Relaxed structures from a DFT study of Al at the Σ3 (111)[1-10] symmetric tilt grain boundary in bcc Mo

They can include metastable forms and reference structures, such as a clean host or a free molecule. Learned potentials proposed many of the starting structures, and made any amorphous part.

A periodic cell (1 Al and 120 Mo atoms), relaxed in r2SCAN with the first 20 atoms held:
121
Lattice="8.9117 0 0 4.4559 7.7178 0 0 0 27.8113" pbc="T T T"
Mo 3.343 1.931 0.007
Mo 7.799 1.931 0.007
Mo 5.571 5.79 0.007
Mo 10.027 5.79 0.007
Mo 1.059 0.777 1.217
Mo 5.514 0.777 1.217
Mo 3.287 4.636 1.217
Mo 7.742 4.636 1.217
Mo 5.517 3.34 1.918
Mo 9.973 3.34 1.918
Mo 7.745 7.199 1.918
Mo 12.201 7.199 1.918
Mo 5.622 3.091 25.906
Mo 10.078 3.091 25.906
Mo 7.85 6.95 25.906
Mo 12.306 6.95 25.906
Mo 1.17 0.511 26.603
Mo 5.626 0.511 26.603
Mo 3.398 4.37 26.603
Mo 7.854 4.37 26.603
Mo 3.289 2.058 2.839
Mo 7.744 2.058 2.838
Mo 5.516 5.916 2.838
Mo 9.972 5.916 2.835
Mo 1.067 0.76 3.772
Mo 5.523 0.76 3.772
Mo 3.294 4.618 3.771
Mo 7.751 4.618 3.771
Mo 5.522 3.335 4.648
Mo 9.978 3.339 4.643
Mo 7.754 7.191 4.642
Mo 12.202 7.191 4.642
Mo 3.299 2.044 5.545
Mo 7.749 2.044 5.545
Mo 5.524 5.897 5.545
Mo 9.98 5.901 5.544
Mo 1.071 0.751 6.438
Mo 5.527 0.752 6.463
Mo 3.3 4.61 6.464
Mo 7.754 4.611 6.463
Mo 5.53 3.321 7.37
Mo 9.986 3.329 7.361
Mo 7.762 7.177 7.359
Mo 12.208 7.177 7.359
Mo 3.309 2.036 8.268
Mo 7.754 2.036 8.267
Mo 5.531 5.884 8.27
Mo 9.988 5.889 8.272
Mo 1.076 0.743 9.087
Mo 5.533 0.732 9.184
Mo 3.301 4.6 9.187
Mo 7.767 4.601 9.186
Mo 7.789 7.149 10.047
Mo 5.538 3.302 10.073
Mo 9.993 3.337 10.056
Mo 12.195 7.147 10.051
Mo 3.337 2.036 10.971
Mo 7.74 2.034 10.968
Mo 5.537 5.84 10.974
Mo 9.997 5.869 11.033
Mo 1.081 0.733 11.571
Mo 5.542 0.721 11.937
Mo 7.764 4.575 11.947
Mo 3.321 4.574 11.954
Mo 7.77 7.149 12.65
Mo 5.548 3.274 12.675
Mo 9.998 3.271 12.686
Mo 12.234 7.153 12.665
Al 1.115 0.64 13.911
Mo 3.403 1.965 13.914
Mo 7.744 1.969 13.894
Mo 5.576 5.715 13.932
Mo 10.03 5.791 13.913
Mo 5.6 3.155 15.147
Mo 7.82 7.01 15.138
Mo 10.065 3.143 15.175
Mo 12.301 7.007 15.153
Mo 5.609 0.578 15.868
Mo 3.383 4.427 15.887
Mo 7.833 4.426 15.878
Mo 1.16 0.557 16.251
Mo 7.81 1.862 16.849
Mo 10.066 5.712 16.791
Mo 3.416 1.86 16.853
Mo 5.614 5.675 16.855
Mo 5.613 3.131 17.75
Mo 10.069 3.159 17.776
Mo 7.87 6.974 17.768
Mo 12.27 6.976 17.771
Mo 5.617 0.546 18.637
Mo 3.382 4.413 18.639
Mo 7.85 4.412 18.637
Mo 1.162 0.547 18.736
Mo 3.396 1.837 19.555
Mo 7.84 1.837 19.555
Mo 5.618 5.686 19.555
Mo 10.073 5.694 19.55
Mo 5.618 3.115 20.452
Mo 10.074 3.12 20.464
Mo 7.853 6.97 20.462
Mo 12.297 6.97 20.463
Mo 1.164 0.535 21.384
Mo 5.62 0.536 21.358
Mo 3.393 4.394 21.36
Mo 7.847 4.394 21.359
Mo 3.397 1.815 22.277
Mo 7.847 1.815 22.277
Mo 5.622 5.668 22.278
Mo 10.078 5.673 22.277
Mo 5.623 3.096 23.175
Mo 10.079 3.101 23.18
Mo 7.854 6.953 23.18
Mo 12.303 6.953 23.18
Mo 1.165 0.527 24.051
Mo 5.622 0.527 24.051
Mo 3.394 4.385 24.051
Mo 7.85 4.385 24.051
Mo 3.398 1.799 24.984
Mo 7.853 1.799 24.984
Mo 5.625 5.658 24.985
Mo 10.082 5.658 24.987

A slab (1 Al and 120 Mo atoms), relaxed in r2SCAN with the first 20 atoms held:
121
Lattice="8.9117 0 0 4.4559 7.7178 0 0 0 39.11" pbc="T T F"
Mo 5.629 3.098 18.113
Mo 10.085 3.098 18.113
Mo 7.857 6.957 18.113
Mo 12.313 6.957 18.113
Mo 1.177 0.522 18.783
Mo 5.633 0.522 18.783
Mo 3.405 4.381 18.783
Mo 7.861 4.381 18.783
Mo 3.335 1.945 20.019
Mo 7.791 1.945 20.019
Mo 5.563 5.804 20.019
Mo 10.019 5.804 20.019
Mo 1.04 0.786 21.205
Mo 5.496 0.786 21.205
Mo 3.268 4.644 21.205
Mo 7.724 4.644 21.205
Mo 5.498 3.351 21.928
Mo 9.954 3.351 21.928
Mo 7.726 7.21 21.928
Mo 12.182 7.21 21.928
Mo 3.405 1.8 6.502
Mo 7.861 1.8 6.502
Mo 5.633 5.659 6.502
Mo 10.089 5.659 6.502
Mo 5.633 3.091 7.222
Mo 10.089 3.091 7.222
Mo 7.861 6.95 7.222
Mo 12.317 6.95 7.222
Mo 1.177 0.516 7.932
Mo 5.633 0.516 7.932
Mo 3.405 4.375 7.932
Mo 7.861 4.375 7.932
Mo 3.406 1.804 8.953
Mo 7.861 1.804 8.953
Mo 5.633 5.663 8.953
Mo 10.089 5.663 8.953
Mo 5.633 3.09 9.841
Mo 10.089 3.09 9.841
Mo 7.861 6.949 9.841
Mo 12.317 6.949 9.841
Mo 1.178 0.519 10.788
Mo 5.634 0.519 10.788
Mo 3.406 4.378 10.788
Mo 7.862 4.378 10.788
Mo 3.406 1.806 11.69
Mo 7.862 1.806 11.69
Mo 5.634 5.665 11.69
Mo 10.089 5.665 11.69
Mo 5.634 3.09 12.614
Mo 10.09 3.09 12.614
Mo 7.862 6.948 12.614
Mo 12.318 6.948 12.614
Mo 1.178 0.517 13.509
Mo 5.634 0.517 13.509
Mo 3.406 4.376 13.509
Mo 7.862 4.375 13.51
Mo 3.407 1.801 14.42
Mo 7.862 1.801 14.42
Mo 5.634 5.66 14.42
Mo 10.091 5.66 14.42
Mo 5.635 3.09 15.32
Mo 10.091 3.09 15.32
Mo 7.863 6.949 15.32
Mo 12.319 6.949 15.32
Mo 1.176 0.524 16.221
Mo 5.631 0.524 16.221
Mo 3.404 4.383 16.221
Mo 7.86 4.383 16.22
Mo 3.407 1.802 17.153
Mo 7.863 1.802 17.153
Mo 5.635 5.661 17.153
Mo 10.09 5.661 17.153
Mo 3.266 2.073 22.868
Mo 7.722 2.073 22.867
Mo 5.494 5.932 22.867
Mo 9.95 5.932 22.867
Mo 1.04 0.78 23.794
Mo 5.5 0.78 23.794
Mo 3.27 4.643 23.794
Mo 7.725 4.641 23.796
Mo 5.494 3.359 24.687
Mo 9.95 3.359 24.687
Mo 7.721 7.217 24.688
Mo 12.178 7.218 24.691
Mo 3.266 2.07 25.575
Mo 7.722 2.072 25.584
Mo 5.495 5.928 25.584
Mo 9.949 5.928 25.584
Mo 1.038 0.783 26.506
Mo 5.496 0.783 26.506
Mo 3.267 4.644 26.505
Mo 7.723 4.642 26.496
Mo 5.494 3.356 27.412
Mo 9.952 3.356 27.412
Mo 7.723 7.216 27.412
Mo 12.179 7.216 27.408
Mo 3.267 2.071 28.316
Mo 7.722 2.069 28.334
Mo 5.492 5.932 28.334
Mo 9.953 5.932 28.334
Mo 1.021 0.772 29.243
Mo 5.513 0.772 29.243
Mo 3.267 4.662 29.243
Mo 7.723 4.642 29.252
Mo 5.495 3.356 30.156
Mo 9.95 3.356 30.156
Mo 7.723 7.213 30.157
Mo 12.179 7.214 30.199
Mo 3.267 2.067 30.961
Mo 7.723 2.053 31.148
Mo 5.481 5.933 31.149
Mo 9.965 5.933 31.149
Mo 1.065 0.797 31.938
Mo 5.469 0.797 31.938
Mo 3.267 4.613 31.94
Mo 7.723 4.642 31.865
Mo 5.521 3.368 32.646
Mo 9.924 3.368 32.646
Mo 7.723 7.179 32.646
Mo 12.179 7.213 32.668
Al 3.266 2.068 33.559

A slab (1 Al and 119 Mo atoms), relaxed in r2SCAN with the first 20 atoms held:
120
Lattice="8.9117 0 0 4.4559 7.7178 0 0 0 39.11" pbc="T T F"
Mo 5.629 3.098 18.113
Mo 10.085 3.098 18.113
Mo 7.857 6.957 18.113
Mo 12.313 6.957 18.113
Mo 1.177 0.522 18.783
Mo 5.633 0.522 18.783
Mo 3.405 4.381 18.783
Mo 7.861 4.381 18.783
Mo 3.335 1.945 20.019
Mo 7.791 1.945 20.019
Mo 5.563 5.804 20.019
Mo 10.019 5.804 20.019
Mo 1.04 0.786 21.205
Mo 5.496 0.786 21.205
Mo 3.268 4.644 21.205
Mo 7.724 4.644 21.205
Mo 5.498 3.351 21.928
Mo 9.954 3.351 21.928
Mo 7.726 7.21 21.928
Mo 12.182 7.21 21.928
Al 3.406 1.8 6.414
Mo 7.862 1.783 6.485
Mo 5.617 5.665 6.487
Mo 10.106 5.665 6.487
Mo 5.675 3.109 7.248
Mo 10.049 3.108 7.248
Mo 7.862 6.897 7.246
Mo 12.318 6.949 7.215
Mo 1.214 0.533 7.944
Mo 5.598 0.533 7.944
Mo 3.406 4.33 7.942
Mo 7.862 4.375 8.021
Mo 7.862 1.779 8.942
Mo 5.613 5.671 8.942
Mo 10.111 5.671 8.942
Mo 3.406 1.801 9.04
Mo 7.862 6.934 9.849
Mo 12.318 6.946 9.824
Mo 5.646 3.093 9.851
Mo 10.078 3.093 9.851
Mo 1.172 0.511 10.787
Mo 5.64 0.511 10.788
Mo 3.406 4.382 10.787
Mo 7.862 4.375 10.779
Mo 3.406 1.801 11.675
Mo 7.862 1.799 11.692
Mo 5.63 5.663 11.692
Mo 10.093 5.663 11.692
Mo 5.634 3.087 12.611
Mo 10.09 3.087 12.611
Mo 7.862 6.947 12.611
Mo 12.318 6.946 12.608
Mo 1.186 0.519 13.507
Mo 5.627 0.519 13.507
Mo 3.406 4.364 13.508
Mo 7.862 4.373 13.509
Mo 3.407 1.799 14.433
Mo 7.863 1.797 14.422
Mo 5.633 5.659 14.422
Mo 10.092 5.659 14.421
Mo 5.637 3.088 15.323
Mo 10.089 3.089 15.323
Mo 7.863 6.944 15.321
Mo 12.319 6.946 15.316
Mo 1.173 0.521 16.224
Mo 5.635 0.521 16.224
Mo 3.404 4.385 16.222
Mo 7.86 4.382 16.221
Mo 3.407 1.8 17.145
Mo 7.863 1.8 17.153
Mo 5.635 5.66 17.153
Mo 10.091 5.66 17.153
Mo 3.266 2.073 22.868
Mo 7.722 2.073 22.867
Mo 5.494 5.932 22.866
Mo 9.95 5.932 22.867
Mo 1.042 0.782 23.799
Mo 5.497 0.782 23.798
Mo 3.27 4.641 23.799
Mo 7.725 4.641 23.799
Mo 5.494 3.359 24.685
Mo 9.949 3.359 24.685
Mo 7.721 7.217 24.685
Mo 12.177 7.217 24.684
Mo 3.266 2.07 25.586
Mo 7.722 2.07 25.587
Mo 5.494 5.929 25.587
Mo 9.95 5.929 25.587
Mo 1.039 0.782 26.495
Mo 5.495 0.782 26.494
Mo 3.267 4.641 26.495
Mo 7.722 4.641 26.494
Mo 5.495 3.357 27.411
Mo 9.951 3.357 27.411
Mo 7.723 7.216 27.411
Mo 12.178 7.216 27.411
Mo 3.266 2.071 28.326
Mo 7.722 2.071 28.325
Mo 5.494 5.93 28.325
Mo 9.95 5.929 28.325
Mo 1.038 0.781 29.259
Mo 5.494 0.782 29.259
Mo 3.267 4.64 29.259
Mo 7.722 4.64 29.259
Mo 5.494 3.355 30.153
Mo 9.95 3.355 30.153
Mo 7.722 7.213 30.153
Mo 12.178 7.213 30.153
Mo 3.267 2.065 31.157
Mo 7.723 2.065 31.158
Mo 5.495 5.924 31.158
Mo 9.95 5.924 31.158
Mo 1.038 0.781 31.882
Mo 5.494 0.781 31.882
Mo 3.266 4.64 31.882
Mo 7.722 4.64 31.882
Mo 5.495 3.348 32.607
Mo 9.95 3.348 32.607
Mo 7.723 7.207 32.607
Mo 12.178 7.207 32.607

A slab (1 Al and 119 Mo atoms), relaxed in r2SCAN with the first 20 atoms held:
120
Lattice="8.9117 0 0 4.4559 7.7178 0 0 0 39.11" pbc="T T F"
Mo 5.629 3.098 18.113
Mo 10.085 3.098 18.113
Mo 7.857 6.957 18.113
Mo 12.313 6.957 18.113
Mo 1.177 0.522 18.783
Mo 5.633 0.522 18.783
Mo 3.405 4.381 18.783
Mo 7.861 4.381 18.783
Mo 3.335 1.945 20.019
Mo 7.791 1.945 20.019
Mo 5.563 5.804 20.019
Mo 10.019 5.804 20.019
Mo 1.04 0.786 21.205
Mo 5.496 0.786 21.205
Mo 3.268 4.644 21.205
Mo 7.724 4.644 21.205
Mo 5.498 3.351 21.928
Mo 9.954 3.351 21.928
Mo 7.726 7.21 21.928
Mo 12.182 7.21 21.928
Mo 7.861 1.746 6.505
Mo 5.583 5.689 6.506
Mo 10.138 5.688 6.506
Mo 12.317 6.953 7.244
Mo 5.683 3.117 7.275
Mo 10.039 3.117 7.276
Mo 7.861 6.893 7.273
Mo 1.199 0.529 8.038
Mo 5.612 0.529 8.038
Mo 3.405 4.358 8.037
Mo 7.861 4.379 8.023
Mo 3.405 1.805 8.821
Mo 7.861 1.775 8.952
Mo 5.608 5.678 8.953
Mo 10.115 5.678 8.953
Mo 5.644 3.096 9.844
Mo 10.079 3.096 9.844
Mo 7.861 6.938 9.843
Mo 12.317 6.949 9.879
Mo 1.191 0.525 10.778
Mo 5.621 0.525 10.778
Mo 3.406 4.362 10.779
Mo 7.862 4.377 10.78
Mo 3.406 1.804 11.656
Mo 7.862 1.806 11.705
Mo 5.633 5.663 11.705
Mo 10.09 5.663 11.705
Mo 5.635 3.089 12.613
Mo 10.089 3.089 12.613
Mo 7.862 6.947 12.613
Mo 12.318 6.947 12.606
Mo 1.19 0.522 13.513
Mo 5.623 0.522 13.513
Mo 3.406 4.361 13.513
Mo 7.862 4.374 13.514
Mo 3.407 1.8 14.43
Mo 7.862 1.796 14.424
Mo 5.632 5.66 14.424
Mo 10.093 5.661 14.424
Mo 5.637 3.089 15.327
Mo 10.089 3.089 15.327
Mo 7.863 6.944 15.326
Mo 12.319 6.946 15.324
Mo 1.174 0.522 16.22
Mo 5.633 0.522 16.22
Mo 3.404 4.384 16.219
Mo 7.86 4.381 16.218
Mo 3.407 1.8 17.149
Mo 7.863 1.8 17.155
Mo 5.634 5.661 17.156
Mo 10.091 5.66 17.156
Mo 3.266 2.072 22.869
Mo 7.722 2.073 22.868
Mo 5.494 5.931 22.868
Mo 9.95 5.931 22.868
Mo 1.04 0.78 23.794
Mo 5.5 0.779 23.794
Mo 3.27 4.642 23.794
Mo 7.726 4.641 23.796
Mo 5.494 3.359 24.688
Mo 9.95 3.358 24.688
Mo 7.722 7.217 24.689
Mo 12.178 7.218 24.692
Mo 3.266 2.07 25.576
Mo 7.722 2.072 25.584
Mo 5.495 5.928 25.584
Mo 9.949 5.928 25.584
Mo 1.038 0.782 26.507
Mo 5.496 0.782 26.506
Mo 3.267 4.644 26.506
Mo 7.723 4.642 26.497
Mo 5.495 3.356 27.412
Mo 9.952 3.356 27.412
Mo 7.723 7.216 27.412
Mo 12.179 7.216 27.409
Mo 3.267 2.071 28.316
Mo 7.723 2.069 28.334
Mo 5.492 5.931 28.335
Mo 9.953 5.931 28.335
Mo 1.021 0.772 29.243
Mo 5.513 0.772 29.244
Mo 3.267 4.662 29.243
Mo 7.723 4.642 29.253
Mo 5.495 3.356 30.157
Mo 9.951 3.356 30.157
Mo 7.723 7.213 30.158
Mo 12.179 7.214 30.2
Mo 3.268 2.067 30.961
Mo 7.723 2.052 31.148
Mo 5.481 5.933 31.15
Mo 9.965 5.933 31.15
Mo 1.065 0.797 31.939
Mo 5.47 0.797 31.939
Mo 3.267 4.613 31.941
Mo 7.723 4.642 31.866
Mo 5.522 3.367 32.647
Mo 9.924 3.368 32.647
Mo 7.723 7.179 32.647
Mo 12.179 7.212 32.669
Al 3.267 2.068 33.56
